Relaxed crystal structures

MnFe4 (Fmmm), relaxed in r2SCAN:
{"group": "Fmmm", "cell": {"a": 2.977, "b": 4.041, "c": 20.06}, "sites": [["Mn", "4a", 0, 0, 0], ["Fe", "8i", 0, 0, 0.2004], ["Fe", "8i", 0, 0, 0.3979]]}

MnFe4SiB2 (I4/mcm), relaxed in r2SCAN:
{"group": "I4/mcm", "cell": {"a": 5.556, "c": 10.229}, "sites": [["Mn", "4c", 0, 0, 0], ["Fe", "16l", 0.167, 0.667, 0.1393], ["Si", "4a", 0, 0, 0.25], ["B", "8h", 0.3804, 0.8804, 0]]}

MnFeCoAl (F-43m), relaxed in r2SCAN:
{"group": "F-43m", "cell": {"a": 5.756}, "sites": [["Al", "4a", 0, 0, 0], ["Mn", "4b", 0.5, 0.5, 0.5], ["Fe", "4c", 0.25, 0.25, 0.25], ["Co", "4d", 0.75, 0.75, 0.75]]}

Co2VGe (Fm-3m), relaxed in r2SCAN:
{"group": "Fm-3m", "cell": {"a": 5.722}, "sites": [["Co", "8c", 0.25, 0.25, 0.25], ["V", "4a", 0, 0, 0], ["Ge", "4b", 0.5, 0.5, 0.5]]}
